Relaxed structures from a DFT study of B on Si's site next to B on Si's site in SiO2 (P3221)

They can include metastable forms and reference structures, such as a clean host or a free molecule. Learned potentials proposed many of the starting structures, and made any amorphous part.

A periodic cell (B2O96Si46, charge -1, net moment 1 μB), relaxed in HSE06:
144
Lattice="-12.4556 4.3147 0 -2.4911 -12.9442 0 7.4733 4.3147 10.9336" pbc="T T T"
Si -6.139 -10.669 0.023
B -13.701 -6.408 0.036
Si -6.167 -2.072 0.007
Si -1.176 -2.054 0.003
Si -8.629 2.267 0.005
Si -8.877 -6.422 0.071
O -4.702 -10.418 0.692
O -12.298 -6.094 0.731
O -9.764 -1.765 0.698
O -4.758 -1.776 0.725
O -12.208 2.502 0.708
O -7.2 2.52 0.711
O -2.368 -6.143 0.799
O -7.487 -6.165 0.864
O -10.056 -6.854 1.045
O -4.92 -6.833 0.995
O -2.154 -11.107 1.076
O -12.279 -2.473 1.058
O -7.27 -2.513 1.095
O -2.253 -2.527 1.104
O -9.702 1.821 1.122
O -4.71 1.799 1.147
Si -3.565 -10.859 1.765
B -11.217 -6.582 1.84
Si -6.274 -6.585 1.826
Si -1.21 -6.546 1.838
Si -8.699 -2.265 1.803
Si -3.666 -2.239 1.815
Si -6.146 2.048 1.836
Si -11.117 2.11 1.833
O -11.658 -7.774 2.485
O -9.204 -3.631 2.474
O -4.156 -3.599 2.519
O -6.653 0.677 2.518
O -1.594 0.736 2.514
O -6.636 -7.952 2.595
O -1.621 -7.876 2.634
O 0.87 -3.556 2.579
O -11.117 -5.454 2.734
O -3.499 -9.694 2.896
O -6.034 -5.409 2.905
O -1.041 -5.338 2.888
O -8.546 -1.112 2.922
O -3.497 -1.064 2.899
O 1.485 -1.024 2.909
O -6.016 3.181 2.977
Si -10.185 -4.411 3.505
Si -5.097 -4.313 3.614
Si -0.082 -4.296 3.645
Si -7.611 -0.006 3.625
Si -2.547 0.032 3.603
Si -10.012 4.41 3.589
Si -7.573 -8.663 3.694
Si -2.599 -8.618 3.676
O -11.068 -3.296 4.298
O -6.043 -3.214 4.311
O -8.543 1.103 4.324
O -3.511 1.1 4.329
O -8.503 -7.587 4.434
O -3.57 -7.547 4.405
O -1.031 -3.229 4.387
O 1.47 1.093 4.41
O -9.232 -5.098 4.626
O 0.839 -5.066 4.72
O -4.151 -5.003 4.719
O -1.651 -0.694 4.731
O -9.067 3.646 4.684
O -1.698 -9.328 4.806
O -6.693 -0.706 4.751
O -4.141 3.59 4.802
Si 1.293 -6.45 5.414
Si -6.198 -2.074 5.44
Si -8.675 2.273 5.432
Si -8.684 -6.356 5.455
Si -3.7 -6.348 5.48
Si -1.215 -2.053 5.471
Si -3.675 2.212 5.482
Si 1.313 2.26 5.496
O -4.786 -1.792 6.149
O -2.276 -6.087 6.188
O -7.283 -5.992 6.178
O -9.751 -1.872 6.152
O 0.177 -1.775 6.217
O -7.275 2.433 6.219
O -2.261 2.467 6.206
O 2.724 2.571 6.209
O 0.207 -6.864 6.537
O -7.261 -2.577 6.538
O 2.663 -2.485 6.513
O -4.792 -6.712 6.607
O -2.314 -2.511 6.557
O -4.768 1.727 6.564
O 0.253 1.791 6.621
O -7.239 6.158 6.605
Si -1.188 -6.564 7.28
Si -6.215 -6.429 7.316
Si -8.663 -2.284 7.274
Si -3.725 -2.222 7.284
Si 1.276 -2.239 7.291
Si -6.17 2.007 7.319
Si -1.174 2.044 7.316
Si 3.794 2.09 7.311
O 3.31 -7.952 8.003
O -1.678 -7.921 7.994
O -4.21 -3.546 8.046
O 3.316 0.713 7.991
O -4.19 5.127 7.995
O 0.802 -3.578 8.05
O -6.585 0.677 8.122
O -1.624 0.69 8.051
O -3.577 -1.022 8.341
O -1.02 -5.414 8.396
O 3.982 -5.434 8.364
O -6.092 -5.282 8.446
O 1.437 -1.075 8.388
O -5.997 3.24 8.35
O -1.062 3.231 8.402
O 3.922 3.22 8.454
Si 2.382 -8.619 9.138
Si -2.628 0.013 9.118
Si 2.407 -0.016 9.102
Si -0.105 4.312 9.111
Si -5.099 4.358 9.079
Si -0.137 -4.297 9.154
Si -5.115 -4.222 9.211
Si -7.499 -0.127 9.205
O 1.447 -7.509 9.831
O -3.555 1.146 9.788
O -6.061 5.424 9.812
O -1.118 -3.25 9.881
O 3.978 -3.346 9.897
O 1.483 1.053 9.871
O -1.027 5.388 9.86
O -5.935 -3.155 10.049
O 3.371 -0.775 10.141
O -4.113 -5.037 10.18
O -1.747 -0.727 10.235
O 0.851 3.587 10.187
O -4.155 3.665 10.188
O 0.811 -4.999 10.258
O -6.614 -0.877 10.293
O 5.81 3.634 10.252
Si 3.751 -2.134 10.922
Si -3.704 2.294 10.905

A periodic cell (B2O96Si46, charge -2), relaxed in HSE06:
144
Lattice="-12.4556 4.3147 0 -2.4911 -12.9442 0 7.4733 4.3147 10.9336" pbc="T T T"
Si -6.165 -10.675 0.003
Si -8.754 -6.399 0.032
Si -6.158 -2.091 0.003
O -12.408 -6.094 0.604
O -9.715 -1.793 0.668
O -4.759 -1.757 0.721
O -12.218 2.478 0.725
O -7.261 2.611 0.707
O -4.794 -10.398 0.759
O -7.331 -6.192 0.763
O -2.31 -6.156 0.783
O -2.225 -11.101 0.93
O -4.8 -6.95 0.985
O -9.887 -6.788 1.094
O -12.21 -2.453 1.122
O -7.239 -2.539 1.113
O -2.263 -2.524 1.071
O -9.715 1.806 1.117
O -4.793 1.785 1.068
Si -3.562 -10.855 1.711
Si -11.37 -6.486 1.716
Si -6.154 -6.634 1.776
Si -1.182 -6.56 1.841
Si -8.673 -2.27 1.798
Si -3.658 -2.217 1.806
Si -11.131 2.058 1.837
Si -6.193 2.082 1.794
O -9.174 -3.626 2.497
O -4.136 -3.561 2.542
O -6.711 0.712 2.467
O -1.568 0.743 2.51
O -6.607 -7.958 2.585
O -1.577 -7.889 2.646
O -11.716 -7.839 2.56
O -11.577 0.687 2.556
O -5.953 -5.432 2.841
O -11.151 -5.313 2.849
O -3.463 -9.715 2.875
O -1.039 -5.37 2.93
O -8.543 -1.111 2.91
O -3.482 -1.032 2.875
O -6.015 3.201 2.939
O 1.458 -1.113 2.962
Si -10.142 -4.315 3.597
Si -5.065 -4.333 3.607
Si -7.588 -0.017 3.607
Si -2.54 0.064 3.592
Si -7.572 -8.654 3.671
Si -2.563 -8.652 3.655
Si -0.087 -4.304 3.658
Si -10.057 4.309 3.669
O -6.031 -3.283 4.349
O -1.026 -3.182 4.334
O -3.516 1.126 4.312
O -8.518 -7.558 4.366
O -3.54 -7.601 4.408
O -10.949 -3.17 4.395
O -8.514 1.053 4.362
O 1.44 1.004 4.484
O -9.207 -5.074 4.673
O -4.114 -5.049 4.694
O -6.602 -0.739 4.651
O -1.672 -0.67 4.742
O -9.059 3.58 4.722
O -1.65 -9.377 4.773
O 0.819 -4.997 4.797
O -4.202 3.586 4.82
Si -8.673 -6.375 5.445
Si -6.181 -2.087 5.434
Si -3.679 -6.393 5.466
Si 1.352 -6.338 5.525
Si -1.219 -2.039 5.454
Si -8.654 2.208 5.485
Si -3.731 2.201 5.498
Si 1.304 2.226 5.52
O -4.762 -1.81 6.139
O -7.26 -6.059 6.152
O -2.256 -6.129 6.176
O 0.171 -1.757 6.206
O -2.31 2.482 6.213
O 2.721 2.511 6.23
O -9.735 -1.701 6.292
O -7.281 2.383 6.287
O -7.28 -2.516 6.507
O -2.304 -2.543 6.531
O 2.635 -2.538 6.507
O -4.774 -6.76 6.589
O 0.241 -6.835 6.593
O -4.798 1.675 6.575
O 0.217 1.831 6.641
O -7.234 6.113 6.579
Si -1.183 -6.577 7.291
Si -6.199 -6.484 7.302
Si -3.712 -2.258 7.278
Si 1.265 -2.246 7.281
Si -1.218 2.078 7.322
Si 3.82 2.066 7.322
Si -8.592 -2.143 7.39
Si -6.198 1.875 7.409
O -1.661 -7.943 8.002
O 3.339 -7.877 8.002
O -4.194 -3.595 8.016
O 0.756 -3.585 8.014
O 3.362 0.705 8.045
O -4.179 5.075 7.984
O -1.643 0.72 8.059
O -6.592 0.563 8.176
O -3.515 -1.075 8.347
O -1.072 -5.419 8.405
O -6.09 -5.326 8.409
O 1.451 -1.075 8.367
O -5.979 3.173 8.38
O 3.978 3.242 8.408
O -1.111 3.276 8.398
O 4.108 -5.374 8.494
Si 2.432 -8.592 9.109
Si -0.154 -4.309 9.129
Si 2.444 -0.063 9.128
Si -2.618 -0.003 9.123
Si -5.089 4.304 9.075
Si -0.122 4.325 9.114
Si -5.197 -4.179 9.168
B -7.441 -0.135 9.225
O 1.463 -7.528 9.833
O 4.112 -3.397 9.801
O -6.088 -3.076 9.834
O -3.554 1.1 9.822
O -6.032 5.393 9.807
O -1.008 5.45 9.841
O -1.123 -3.247 9.851
O 1.519 1.021 9.889
O -4.235 -4.979 10.221
O 0.793 -5.008 10.224
O 3.373 -0.858 10.155
O -6.648 -0.744 10.223
O -1.676 -0.707 10.226
O -4.121 3.64 10.189
O 0.805 3.553 10.184
O 5.843 3.616 10.211
Si 3.854 -2.261 10.847
B -6.254 -1.962 10.82
Si 6.305 2.247 10.912
Si -3.683 2.271 10.915
Si -1.205 6.636 10.923

A periodic cell (B2O96Si46, charge -1, net moment 1 μB), relaxed in DD-r2SCAN (41.7% exact exchange):
144
Lattice="-12.2604 4.2471 0 -2.4521 -12.7414 0 7.3562 4.2471 10.7833" pbc="T T T"
Si -6.037 -10.488 0.02
B -13.496 -6.291 0.034
Si -6.056 -2.013 0.011
Si -1.144 -2.002 0.01
Si -8.487 2.249 0.005
Si -8.708 -6.294 0.072
O -4.593 -10.257 0.65
O -9.542 -1.74 0.649
O -12.069 -6 0.693
O -2.245 -6.034 0.721
O -4.626 -1.754 0.67
O -11.967 2.465 0.662
O -7.046 2.469 0.664
O -7.285 -6.07 0.786
O -2.09 -10.961 1.09
O -9.823 -6.726 1.098
O -4.752 -6.731 1.058
O -7.094 -2.484 1.134
O -2.164 -2.491 1.142
O -12.011 -2.442 1.102
O -9.504 1.769 1.143
O -4.598 1.755 1.162
Si -3.507 -10.728 1.742
B -11.015 -6.502 1.834
Si -6.145 -6.513 1.805
Si -1.165 -6.473 1.811
Si -8.539 -2.26 1.785
Si -3.596 -2.236 1.795
Si -10.929 2.044 1.809
Si -6.041 1.982 1.81
O -11.481 -7.704 2.412
O -9.075 -3.623 2.405
O -4.122 -3.597 2.442
O -1.604 0.664 2.438
O -6.557 -7.885 2.512
O -1.633 -7.809 2.537
O 0.825 -3.551 2.504
O -6.572 0.616 2.451
O -10.981 -5.402 2.748
O -3.47 -9.607 2.901
O -5.971 -5.377 2.922
O -1.049 -5.315 2.906
O -8.435 -1.143 2.93
O -3.48 -1.101 2.912
O 1.449 -1.056 2.908
O -5.949 3.08 2.971
Si -10.052 -4.338 3.466
Si -9.873 4.335 3.54
Si -7.485 -8.534 3.639
Si -2.587 -8.493 3.62
Si -5.046 -4.252 3.571
Si -0.112 -4.232 3.604
Si -7.516 -0.013 3.584
Si -2.544 0.024 3.559
O -10.918 -3.191 4.201
O -5.973 -3.127 4.222
O -8.433 1.118 4.236
O -3.486 1.125 4.233
O -8.399 -7.424 4.318
O -3.541 -7.395 4.3
O -1.051 -3.137 4.287
O 1.423 1.117 4.305
O -9.118 -4.971 4.616
O -4.106 -4.885 4.699
O 0.802 -4.936 4.712
O -6.606 -0.657 4.733
O -1.657 -0.64 4.715
O -8.942 3.626 4.665
O -1.689 -9.139 4.774
O -4.108 3.575 4.778
Si 1.288 -6.322 5.348
Si -8.538 -6.24 5.38
Si -3.629 -6.236 5.404
Si -6.082 -2.022 5.373
Si -1.182 -1.998 5.402
Si -3.601 2.203 5.408
Si 1.308 2.247 5.416
Si -8.52 2.253 5.367
O -9.546 -1.841 6.034
O -4.653 -1.768 6.031
O -2.192 -6.007 6.065
O -7.123 -5.908 6.059
O 0.233 -1.75 6.084
O -7.101 2.39 6.096
O -2.169 2.44 6.074
O 2.734 2.528 6.082
O 0.258 -6.765 6.494
O -7.092 -2.538 6.498
O -2.219 -2.473 6.523
O 2.679 -2.451 6.479
O -4.631 1.699 6.524
O -4.671 -6.624 6.553
O 0.3 1.761 6.565
O -7.079 6.044 6.552
Si -1.156 -6.496 7.184
Si -6.105 -6.364 7.217
Si -8.512 -2.277 7.181
Si -3.65 -2.22 7.193
Si 1.27 -2.233 7.195
Si -6.052 1.944 7.225
Si -1.14 1.986 7.211
Si 3.748 2.025 7.209
O -1.67 -7.855 7.848
O 3.235 0.651 7.839
O 3.235 -7.879 7.856
O 0.757 -3.572 7.898
O -4.166 -3.549 7.896
O -1.634 0.629 7.882
O -4.146 4.994 7.852
O -6.495 0.606 7.971
O -1.039 -5.381 8.324
O 3.889 -5.398 8.302
O -3.551 -1.063 8.286
O 1.383 -1.108 8.323
O -5.929 3.138 8.291
O -1.066 3.125 8.333
O -6.022 -5.252 8.368
O 3.836 3.119 8.374
Si 2.317 -8.493 9.012
Si -0.168 -4.237 9.029
Si -2.61 0.01 8.992
Si 2.332 -0.012 8.979
Si -0.133 4.241 8.99
Si -5.045 4.282 8.965
Si -5.068 -4.159 9.083
Si -7.411 -0.123 9.085
O -3.515 1.167 9.619
O -5.991 5.374 9.649
O 1.397 -7.358 9.656
O -1.135 -3.165 9.709
O 3.891 -3.234 9.706
O 1.421 1.095 9.68
O -1.044 5.355 9.667
O -5.884 -3.05 9.844
O -4.086 -4.908 10.103
O -1.727 -0.667 10.13
O 3.278 -0.703 10.063
O -4.109 3.646 10.099
O 0.802 3.586 10.111
O 0.772 -4.885 10.155
O -6.551 -0.809 10.219
O 5.692 3.612 10.152
Si 3.72 -2.065 10.775
Si -3.618 2.277 10.763

A periodic cell (B2O96Si46, charge -2), relaxed in DD-r2SCAN (41.7% exact exchange):
144
Lattice="-12.2604 4.2471 0 -2.4521 -12.7414 0 7.3562 4.2471 10.7833" pbc="T T T"
Si -6.06 -10.484 0.005
Si -8.603 -6.27 0.027
Si -6.05 -2.032 0.005
O -12.162 -5.996 0.547
O -9.514 -1.76 0.627
O -4.667 -10.233 0.7
O -7.162 -6.093 0.702
O -2.211 -6.049 0.721
O -4.63 -1.734 0.668
O -11.975 2.447 0.673
O -7.098 2.56 0.658
O -2.134 -10.936 0.969
O -4.666 -6.847 1.02
O -9.684 -6.675 1.118
O -7.076 -2.497 1.143
O -2.172 -2.485 1.11
O -9.516 1.774 1.142
O -4.666 1.756 1.105
O -11.963 -2.427 1.15
Si -3.496 -10.715 1.692
Si -11.179 -6.406 1.688
Si -6.045 -6.56 1.751
Si -1.146 -6.488 1.812
Si -8.524 -2.257 1.78
Si -3.589 -2.213 1.785
Si -10.946 2.004 1.813
Si -6.086 2.02 1.774
O -9.053 -3.612 2.429
O -6.627 0.651 2.398
O -1.581 0.677 2.431
O -6.539 -7.89 2.499
O -11.551 -7.766 2.479
O -4.102 -3.562 2.459
O -11.429 0.636 2.483
O -1.59 -7.821 2.555
O -11.01 -5.269 2.848
O -3.441 -9.622 2.887
O -5.893 -5.401 2.854
O -1.044 -5.342 2.936
O -8.437 -1.137 2.918
O -3.466 -1.069 2.889
O -5.961 3.103 2.945
O 1.411 -1.137 2.962
Si -10.013 -4.246 3.55
Si -2.533 0.055 3.545
Si -7.486 -8.525 3.619
Si -2.56 -8.519 3.605
Si -5.022 -4.268 3.559
Si -0.117 -4.24 3.61
Si -7.5 -0.016 3.564
Si -9.927 4.244 3.618
O -5.971 -3.182 4.242
O -1.05 -3.102 4.237
O -3.49 1.144 4.221
O -8.408 -7.399 4.267
O -3.521 -7.433 4.299
O -10.81 -3.075 4.295
O -8.413 1.087 4.259
O 1.387 1.043 4.372
O -6.531 -0.678 4.644
O -9.092 -4.952 4.656
O -4.085 -4.919 4.68
O -1.668 -0.622 4.715
O -8.944 3.573 4.704
O -1.658 -9.174 4.758
O 0.784 -4.87 4.773
O -4.16 3.569 4.788
Si -8.526 -6.254 5.374
Si -3.615 -6.269 5.392
Si 1.341 -6.214 5.45
Si -6.073 -2.032 5.363
Si -1.189 -1.99 5.38
Si -8.503 2.198 5.413
Si -3.654 2.191 5.424
Si 1.295 2.221 5.443
O -7.101 -5.963 6.037
O -4.636 -1.789 6.013
O -2.178 -6.035 6.051
O 0.225 -1.74 6.069
O -2.215 2.454 6.08
O 2.729 2.478 6.097
O -9.532 -1.674 6.167
O -7.109 2.34 6.16
O -4.655 -6.662 6.542
O 0.28 -6.727 6.543
O -7.111 -2.487 6.469
O -2.216 -2.502 6.492
O 2.65 -2.5 6.472
O -4.662 1.654 6.533
O -7.073 6.01 6.531
O 0.267 1.798 6.593
Si -1.157 -6.5 7.192
Si -6.091 -6.407 7.208
Si -3.644 -2.247 7.182
Si 1.255 -2.244 7.182
Si -1.184 2.018 7.217
Si 3.769 2.008 7.219
Si -8.447 -2.134 7.295
Si -6.083 1.82 7.311
O -4.136 4.951 7.844
O -1.666 -7.865 7.852
O 3.257 -7.793 7.86
O -4.156 -3.583 7.874
O 0.714 -3.583 7.86
O 3.27 0.647 7.885
O -1.65 0.656 7.89
O -6.501 0.498 8.025
O -1.09 -5.381 8.332
O -6.023 -5.285 8.338
O -3.498 -1.101 8.28
O 1.385 -1.108 8.298
O -5.915 3.082 8.316
O 3.885 3.146 8.333
O -1.118 3.17 8.329
O 4.01 -5.331 8.424
Si 2.357 -8.458 8.987
Si -0.187 -4.245 9.003
Si -5.144 -4.115 9.047
Si 2.364 -0.063 9.001
Si -2.609 -0.001 8.994
Si -5.04 4.238 8.959
Si -0.151 4.255 8.992
B -7.352 -0.131 9.099
O 4.026 -3.292 9.611
O -3.517 1.137 9.642
O -5.97 5.354 9.637
O 1.399 -7.369 9.66
O -1.137 -3.15 9.672
O -6.026 -2.991 9.664
O 1.455 1.052 9.708
O -1.03 5.402 9.663
O -4.191 -4.859 10.127
O 0.745 -4.887 10.129
O 3.285 -0.799 10.061
O -6.58 -0.691 10.136
O -1.672 -0.644 10.12
O -4.087 3.631 10.101
O 0.769 3.55 10.094
O 5.717 3.604 10.118
Si 3.809 -2.198 10.695
B -6.146 -1.913 10.678
Si 6.217 2.238 10.767
Si -3.609 2.261 10.77
Si -1.176 6.551 10.775

A periodic cell (B2O96Si46, charge -1, net moment 1 μB), relaxed in r2SCAN:
144
Lattice="-12.2978 4.2601 0 -2.4596 -12.7802 0 7.3787 4.2601 10.8319" pbc="T T T"
Si -6.047 -10.511 0.017
Si -6.069 -2.011 0.01
Si -1.144 -1.998 0.012
Si -8.504 2.258 0.009
B -13.499 -6.281 0.066
Si -8.735 -6.301 0.065
O -4.577 -10.28 0.624
O -4.611 -1.753 0.648
O -9.542 -1.73 0.629
O -11.976 2.482 0.638
O -7.036 2.473 0.648
O -12.083 -5.999 0.685
O -2.218 -6.034 0.699
O -7.291 -6.082 0.773
O -2.062 -10.998 1.127
O -9.85 -6.756 1.106
O -4.738 -6.755 1.087
O -12.016 -2.458 1.138
O -7.088 -2.505 1.162
O -2.141 -2.509 1.177
O -4.579 1.746 1.188
O -9.507 1.761 1.174
Si -3.51 -10.769 1.751
B -11.089 -6.528 1.808
Si -6.159 -6.545 1.815
Si -1.162 -6.505 1.822
Si -8.559 -2.277 1.792
Si -3.602 -2.255 1.805
Si -10.96 2.034 1.817
Si -6.047 1.969 1.82
O -11.547 -7.754 2.383
O -9.112 -3.663 2.387
O -4.143 -3.638 2.43
O -6.587 0.581 2.445
O -1.613 0.636 2.423
O -6.576 -7.944 2.499
O -1.652 -7.865 2.52
O -11.481 0.659 2.484
O -11.054 -5.436 2.77
O -3.514 -9.655 2.94
O -6.014 -5.415 2.965
O -1.08 -5.358 2.955
O -8.48 -1.169 2.969
O -3.515 -1.123 2.951
O 1.423 -1.089 2.951
O -5.986 3.066 3.007
Si -10.106 -4.352 3.472
Si -2.614 -8.52 3.636
Si -5.077 -4.265 3.589
Si -0.126 -4.248 3.622
Si -7.547 -0.017 3.604
Si -2.563 0.025 3.574
Si -9.925 4.346 3.55
Si -7.518 -8.563 3.653
O -10.977 -3.178 4.193
O -6.017 -3.118 4.219
O -8.479 1.137 4.231
O -3.517 1.151 4.227
O -8.446 -7.427 4.305
O -3.578 -7.398 4.298
O -1.075 -3.125 4.283
O 1.393 1.132 4.304
O -9.166 -4.963 4.653
O -4.123 -4.866 4.745
O -8.972 3.665 4.699
O -1.703 -9.139 4.817
O 0.803 -4.919 4.761
O -6.631 -0.631 4.786
O -1.664 -0.609 4.759
O -4.128 3.618 4.826
Si -8.563 -6.25 5.4
Si 1.299 -6.331 5.373
Si -3.636 -6.242 5.43
Si -6.092 -2.02 5.402
Si -1.173 -1.989 5.426
Si -3.602 2.223 5.431
Si -8.535 2.272 5.387
Si 1.314 2.264 5.439
O -9.545 -1.839 6.041
O -4.634 -1.769 6.033
O -2.173 -6.015 6.07
O -7.126 -5.909 6.068
O 0.272 -1.742 6.083
O -7.088 2.409 6.093
O -2.143 2.467 6.072
O 2.768 2.546 6.079
O 0.286 -6.799 6.546
O 2.723 -2.468 6.534
O -4.663 -6.647 6.608
O -7.081 -2.558 6.557
O -2.188 -2.483 6.581
O -4.611 1.695 6.578
O 0.329 1.758 6.621
O -7.077 6.044 6.598
Si -1.154 -6.529 7.217
Si -8.529 -2.295 7.218
Si 1.285 -2.253 7.226
Si -3.648 -2.235 7.226
Si -1.139 1.983 7.241
Si 3.762 2.018 7.235
Si -6.122 -6.382 7.253
Si -6.061 1.94 7.256
O 3.232 0.622 7.843
O -1.684 -7.912 7.859
O -9.056 -3.676 7.869
O -4.17 -3.591 7.909
O 0.757 -3.619 7.901
O -1.654 0.603 7.884
O -4.164 4.992 7.872
O -6.514 0.578 7.983
O -3.59 -1.083 8.35
O -1.064 -5.421 8.387
O 3.885 -5.437 8.37
O -6.061 -5.27 8.43
O 1.365 -1.139 8.39
O -5.969 3.132 8.35
O -1.094 3.111 8.398
O 3.825 3.106 8.429
Si -2.634 0.014 9.03
Si 2.324 -0.013 9.017
Si -5.075 4.298 9.009
Si -0.147 4.25 9.032
Si 2.31 -8.522 9.05
Si -0.178 -4.252 9.065
Si -5.077 -4.169 9.128
Si -7.437 -0.123 9.134
O -3.549 1.194 9.641
O 1.377 -7.364 9.672
O -1.156 -3.154 9.72
O 3.887 -3.221 9.724
O 1.398 1.118 9.695
O -6.04 5.407 9.674
O -1.075 5.384 9.689
O -5.887 -3.026 9.884
O 3.285 -0.669 10.131
O -4.087 -4.9 10.173
O 0.771 -4.873 10.221
O -1.73 -0.633 10.191
O 0.801 3.627 10.181
O 5.7 3.65 10.222
O -4.129 3.688 10.171
O -6.569 -0.776 10.303
Si 3.741 -2.055 10.823
Si -3.623 2.297 10.814

A periodic cell (B2O96Si46, charge -2), relaxed in r2SCAN:
144
Lattice="-12.2978 4.2601 0 -2.4596 -12.7802 0 7.3787 4.2601 10.8319" pbc="T T T"
Si -6.072 -10.507 0.005
Si -8.618 -6.275 0.023
Si -6.062 -2.025 0.004
O -12.168 -5.999 0.521
O -9.514 -1.754 0.613
O -4.613 -1.733 0.644
O -7.091 2.567 0.638
O -4.649 -10.254 0.672
O -7.15 -6.099 0.677
O -2.181 -6.046 0.695
O -11.983 2.47 0.65
O -2.106 -10.978 1.004
O -4.644 -6.874 1.058
O -9.683 -6.701 1.144
O -2.147 -2.502 1.144
O -4.648 1.754 1.141
O -7.068 -2.512 1.172
O -11.968 -2.45 1.182
O -9.519 1.766 1.17
Si -3.5 -10.76 1.701
Si -11.205 -6.435 1.691
Si -6.055 -6.59 1.761
Si -1.142 -6.52 1.819
Si -8.541 -2.274 1.791
Si -3.593 -2.233 1.794
Si -10.975 1.999 1.82
Si -6.097 2.013 1.786
O -9.081 -3.652 2.42
O -4.12 -3.608 2.442
O -6.646 0.622 2.392
O -1.595 0.647 2.416
O -6.566 -7.946 2.483
O -1.607 -7.88 2.532
O -11.587 -7.823 2.459
O -11.476 0.609 2.469
O -3.482 -9.675 2.928
O -5.94 -5.438 2.898
O -11.062 -5.307 2.885
O -3.503 -1.095 2.93
O -1.069 -5.385 2.978
O -8.481 -1.16 2.959
O 1.392 -1.16 2.998
O -6.009 3.096 2.982
Si -7.524 -8.549 3.634
Si -2.586 -8.545 3.618
Si -10.054 -4.259 3.568
Si -5.052 -4.279 3.576
Si -0.132 -4.254 3.627
Si -7.534 -0.014 3.586
Si -2.556 0.053 3.562
Si -9.97 4.258 3.63
O -6.011 -3.165 4.234
O -1.08 -3.097 4.233
O -3.523 1.167 4.218
O -8.456 -7.396 4.258
O -3.557 -7.432 4.29
O -10.871 -3.063 4.285
O -8.464 1.113 4.254
O 1.365 1.072 4.358
O -9.125 -4.931 4.71
O -4.105 -4.899 4.729
O -6.558 -0.645 4.701
O -8.98 3.615 4.75
O -1.671 -9.167 4.802
O 0.783 -4.853 4.817
O -1.678 -0.596 4.76
O -4.181 3.609 4.831
Si -8.546 -6.261 5.401
Si -3.621 -6.275 5.416
Si -6.084 -2.026 5.392
Si -1.185 -1.987 5.405
Si -8.522 2.218 5.438
Si -3.658 2.211 5.448
Si 1.351 -6.223 5.471
Si 1.305 2.242 5.462
O -7.095 -5.973 6.046
O -4.619 -1.786 6.019
O -2.157 -6.042 6.054
O 0.259 -1.739 6.068
O -2.192 2.479 6.079
O 2.765 2.497 6.095
O -9.531 -1.673 6.165
O -7.098 2.361 6.159
O -7.101 -2.513 6.526
O 2.693 -2.519 6.532
O 0.308 -6.758 6.593
O -4.641 -6.695 6.595
O -2.191 -2.517 6.55
O -4.645 1.652 6.588
O 0.297 1.793 6.641
O -7.068 6.014 6.582
Si -1.155 -6.53 7.223
Si -6.102 -6.439 7.244
Si -3.647 -2.265 7.218
Si 1.267 -2.265 7.214
Si -1.18 2.013 7.245
Si 3.784 2 7.247
Si -8.468 -2.153 7.328
Si -6.096 1.816 7.343
O -1.678 -7.917 7.863
O 3.255 -7.845 7.871
O -4.172 -3.624 7.89
O 0.713 -3.629 7.867
O -1.665 0.627 7.891
O 3.268 0.616 7.89
O -4.149 4.936 7.861
O -6.526 0.469 8.038
O -3.536 -1.123 8.346
O -1.117 -5.417 8.392
O -6.06 -5.321 8.402
O 1.359 -1.136 8.362
O -5.957 3.075 8.38
O 3.871 3.132 8.393
O -1.139 3.155 8.391
O 3.994 -5.364 8.486
Si 2.346 -8.485 9.027
Si -0.199 -4.259 9.042
Si 2.353 -0.063 9.04
Si -2.628 0.001 9.032
Si -5.068 4.25 9.004
Si -0.164 4.267 9.032
Si -5.168 -4.128 9.09
B -7.39 -0.132 9.142
O 4.02 -3.279 9.626
O 1.372 -7.377 9.681
O -1.159 -3.139 9.688
O -6.064 -2.983 9.689
O 1.431 1.079 9.721
O -3.545 1.161 9.664
O -6.011 5.39 9.66
O -1.062 5.434 9.68
O 3.285 -0.769 10.133
O 0.742 -4.875 10.197
O -4.202 -4.846 10.199
O -6.618 -0.673 10.203
O -1.674 -0.613 10.182
O 0.77 3.596 10.166
O 5.725 3.644 10.187
O -4.106 3.67 10.175
Si 3.83 -2.19 10.743
B -6.159 -1.907 10.727
Si -3.611 2.279 10.822
Si 6.242 2.257 10.817
Si -1.174 6.577 10.824
